Relaxed point defects in CaHfO3 (Pnma)

Each is one defect in a periodic cell, named by the atoms that it adds and removes. Nearby atoms may have rearranged, and its site needn't be the most stable one. Unless it was free, the lattice is the bulk crystal's, which may come from another functional.

One interstitial H atom (Ca16HHf16O48, charge +1), loosely relaxed in r2SCAN:
81
Lattice="0 0 11.1107 -5.7347 -7.9684 5.5554 5.7347 -7.9684 5.5554" pbc="T T T"
O 0.204 -2.009 3.34
O 1.671 -4.426 3.906
O -1.223 -4.475 4.435
Ca 0.306 -5.986 5.467
Hf 2.867 -3.99 5.539
Ca -0.26 -1.992 5.629
O 2.69 -5.981 6.097
O -3.298 -5.988 6.349
O -4.527 -8.511 6.691
O 1.187 -8.406 6.669
O 1.188 -3.553 6.671
H -4.111 -5.99 6.948
O -1.674 -8.419 7.184
O 4.069 -8.349 7.189
O -1.677 -3.56 7.185
O -0.204 -5.984 7.764
Ca 2.604 -9.907 8.225
Ca -3.135 -9.99 8.259
Hf -5.698 -7.996 8.319
Hf 0.018 -7.978 8.318
Hf 0.019 -3.988 8.317
Hf 0.005 -0.023 8.304
Ca 3.183 -5.989 8.38
Ca -2.463 -5.977 8.605
O 0.228 -9.967 8.885
O 0.229 -2 8.885
O 1.725 -7.556 9.425
O 1.721 -4.422 9.426
O 1.659 -12.429 9.5
O -4.014 -7.562 9.455
O -1.222 -12.374 9.912
O 4.578 -7.523 9.945
O -1.148 -7.549 9.989
O -1.149 -4.409 9.989
O 3.082 -9.965 10.518
O -2.645 -9.969 10.552
Ca 0.153 -13.945 10.84
Hf 2.852 -11.874 11.097
Hf -2.856 -7.989 11.116
Hf 2.881 -7.957 11.091
Ca 0.299 -5.978 11.054
Hf -2.858 -3.973 11.119
Hf 2.883 -4.015 11.087
Ca -0.27 -9.93 11.175
Ca -0.27 -2.045 11.176
O -3.049 -5.98 11.635
O 2.691 -5.987 11.654
O 1.204 -11.436 12.24
O -4.544 -8.406 12.23
O 1.18 -8.359 12.228
O 1.18 -3.618 12.226
O -1.665 -11.58 12.742
O 4.068 -8.427 12.718
O -1.695 -8.42 12.771
O -1.692 -3.537 12.769
O 0.035 -13.954 13.215
O -0.231 -5.984 13.327
Ca -3.131 -10.015 13.775
Ca 2.601 -9.958 13.815
Hf 0.036 -11.944 13.872
Hf -0.01 -7.967 13.889
Hf -0.012 -4.002 13.891
Ca -2.607 -5.99 13.953
Ca 3.139 -5.977 13.956
O 0.204 -9.96 14.449
O 1.725 -12.36 15.005
O 1.671 -7.534 15.018
O -4.074 -7.512 15.059
O -1.163 -12.427 15.491
O 4.515 -7.552 15.469
O -1.217 -7.507 15.553
O -2.653 -9.977 16.071
O 3.091 -9.961 16.108
Ca 0.301 -13.955 16.581
Hf 2.869 -7.973 16.648
Ca -0.258 -9.963 16.74
Hf -2.884 -8.066 16.654
O 1.19 -11.522 17.784
O -1.668 -11.517 18.272
O -0.183 -13.952 18.884
Hf 0.007 -11.944 19.412

One interstitial H atom (Ca40HHf40O120, charge -1), relaxed in r2SCAN:
201
Lattice="5.7347 7.9684 -11.1107 5.7347 -7.9684 -11.1107 -11.4694 7.9684 -5.5554" pbc="T T T"
Ca 2.595 5.975 -25.102
Hf 0.007 7.962 -25
O 0.23 5.976 -24.43
O 4.584 3.558 -23.34
O -1.159 8.382 -23.336
O 3.079 5.976 -22.797
Ca 6.029 1.99 -22.303
Hf 2.869 3.982 -22.243
Hf -2.859 7.981 -22.23
Ca -0.277 5.976 -22.136
O 2.666 1.994 -21.664
O 8.396 1.99 -21.664
O -3.061 9.964 -21.655
O 1.173 4.387 -21.13
O 1.172 7.565 -21.131
O 9.776 -0.443 -20.561
O -1.682 4.4 -20.585
O 4.041 4.403 -20.573
O -1.682 7.552 -20.584
O -0.196 1.99 -20.005
O 5.538 1.994 -20.008
O -0.196 9.962 -20.005
Ca -3.182 5.976 -19.661
Hf 5.742 3.983 -19.452
Ca 2.608 5.976 -19.534
Hf 5.743 0.005 -19.443
Ca 3.157 1.996 -19.373
Ca 8.888 2 -19.374
Hf -0.001 3.988 -19.436
Hf -0.001 7.965 -19.436
Ca -2.567 2.039 -19.32
Ca -2.566 9.913 -19.32
O 0.312 5.976 -18.945
O -4.009 3.632 -18.369
O -4.009 8.32 -18.369
O 1.717 0.421 -18.347
O 7.448 0.434 -18.338
O 1.713 3.555 -18.328
O 7.442 3.564 -18.327
O 1.713 8.397 -18.328
O -4.012 11.531 -18.348
O -1.14 0.397 -17.791
O 4.58 0.427 -17.781
O -1.145 3.561 -17.786
O 4.579 3.557 -17.787
O -1.145 8.392 -17.786
O -1.141 11.556 -17.792
O -2.318 5.976 -17.622
O 8.8 -1.992 -17.211
O 3.072 5.976 -17.221
Hf -2.853 0.033 -16.675
Hf 2.865 -0.001 -16.674
Ca -5.395 2.042 -16.714
Ca 0.253 2.003 -16.744
Ca 6.03 1.992 -16.734
Hf 2.882 3.975 -16.671
Hf -2.895 4.193 -16.68
Ca -0.165 5.977 -16.673
Hf -2.894 7.76 -16.68
Hf 2.882 7.978 -16.671
Ca -5.395 9.911 -16.714
Ca 0.253 9.95 -16.744
Hf -2.853 11.92 -16.675
Ca 5.44 -1.992 -16.603
Ca 5.459 5.976 -16.591
O -3.003 2.028 -16.194
O -3.002 9.925 -16.194
O 2.663 1.99 -16.111
H -3.516 5.977 -15.883
O -4.748 4.104 -15.694
O -4.748 7.848 -15.695
O 6.891 -3.563 -15.574
O -4.556 -0.407 -15.553
O 1.168 -0.429 -15.557
O 6.891 -0.422 -15.574
O 6.907 4.411 -15.557
O -4.555 12.36 -15.553
O 1.19 4.411 -15.545
O 1.19 7.541 -15.545
O 4.034 -3.555 -15.018
O -1.697 -0.41 -15.005
O 4.034 -0.429 -15.017
O -1.693 4.391 -15.008
O 4.048 4.405 -15.009
O 4.047 7.547 -15.008
O -1.693 7.562 -15.009
O -1.696 12.362 -15.006
O -5.976 1.962 -14.414
O -0.188 1.994 -14.442
O 5.538 1.989 -14.449
O -5.975 9.991 -14.414
O -0.187 9.959 -14.442
Ca 2.599 -1.992 -13.96
Ca 2.602 5.976 -13.966
Hf 5.738 -3.979 -13.886
Hf 0.006 0 -13.891
Hf 5.739 -0.005 -13.886
Ca -2.579 2.024 -13.896
Hf -5.722 3.958 -13.923
Hf 0.017 3.983 -13.898
Hf 5.751 3.977 -13.884
Hf -5.722 7.995 -13.923
Hf 0.018 7.969 -13.898
Ca -2.578 9.929 -13.896
Hf -5.727 11.96 -13.889
Ca 3.164 1.986 -13.816
Ca -3.008 5.977 -13.823
O -5.456 5.977 -13.468
O 0.214 -1.992 -13.334
O 5.911 -1.992 -13.317
O 0.195 5.976 -13.331
O 5.948 5.976 -13.335
O 1.705 -4.41 -12.774
O -4.018 0.448 -12.793
O 1.705 0.426 -12.774
O -3.998 3.599 -12.806
O 1.717 3.565 -12.776
O -3.997 8.354 -12.807
O 1.717 8.387 -12.776
O -4.018 11.504 -12.793
O 4.549 -4.423 -12.251
O 4.55 0.439 -12.251
O -1.151 0.426 -12.228
O -6.881 3.574 -12.226
O -1.154 3.579 -12.23
O 4.586 3.559 -12.223
O -6.88 8.379 -12.225
O -1.153 8.374 -12.23
O 4.586 8.393 -12.223
O -6.894 11.539 -12.226
O 3.084 -1.992 -11.661
O 3.083 5.976 -11.676
O -2.64 5.977 -11.575
Ca -5.452 1.981 -11.182
Ca 0.294 1.995 -11.192
Ca -5.452 9.973 -11.181
Hf 2.875 -3.988 -11.112
Hf -2.866 0.002 -11.132
Hf 2.875 0.004 -11.113
Hf -8.588 3.987 -11.105
Hf -2.855 3.963 -11.101
Hf 2.888 3.984 -11.113
Ca -5.994 5.977 -11.102
Hf -8.588 7.966 -11.105
Hf -2.855 7.99 -11.1
Hf 2.888 7.969 -11.112
Hf -8.594 11.94 -11.12
Ca -0.282 -1.992 -11.045
Ca 5.45 -1.991 -10.985
Ca -0.268 5.976 -11.031
Ca 5.475 5.976 -11.045
O -3.069 1.991 -10.554
O 2.661 1.995 -10.553
O -8.796 9.957 -10.544
O 1.163 -3.56 -10.004
O 1.163 -0.424 -10.005
O -4.571 4.404 -10.022
O 1.175 4.408 -9.997
O -4.571 7.549 -10.022
O 1.174 7.545 -9.997
O -1.694 -0.419 -9.461
O -7.424 4.424 -9.457
O 4.041 4.427 -9.451
O -7.424 7.529 -9.456
O 4.006 -3.563 -9.431
O 4.005 -0.42 -9.431
O -1.699 4.387 -9.436
O -1.699 7.566 -9.435
O -0.196 1.991 -8.897
Ca 2.575 -1.991 -8.408
Ca -8.872 5.976 -8.389
Ca -3.145 5.976 -8.423
Ca 2.587 5.976 -8.406
Hf 0.007 0.002 -8.341
Ca -2.578 1.987 -8.263
Ca 3.154 1.984 -8.264
Hf -5.727 3.987 -8.35
Hf 0.009 3.979 -8.333
Hf -5.727 7.966 -8.349
O 0.202 -1.992 -7.78
O -5.504 5.976 -7.789
O 0.211 5.976 -7.784
O 1.708 0.42 -7.217
O 1.713 3.55 -7.227
O -4.018 3.562 -7.236
O -9.746 8.39 -7.237
O -1.155 0.428 -6.676
O -1.156 3.557 -6.671
O 3.091 -1.992 -6.126
O -8.394 5.976 -6.099
O -2.659 5.976 -6.129
Ca 0.295 1.993 -5.623
Hf -2.87 3.985 -5.563
Ca -6.026 5.976 -5.502
O -3.071 1.995 -5.001
O 1.171 -0.427 -4.447
O -4.566 4.413 -4.446
O -0.197 1.995 -3.338
Hf 0.016 0.007 -2.774
Hf -5.729 3.985 -2.781
Ca -2.571 1.997 -2.705
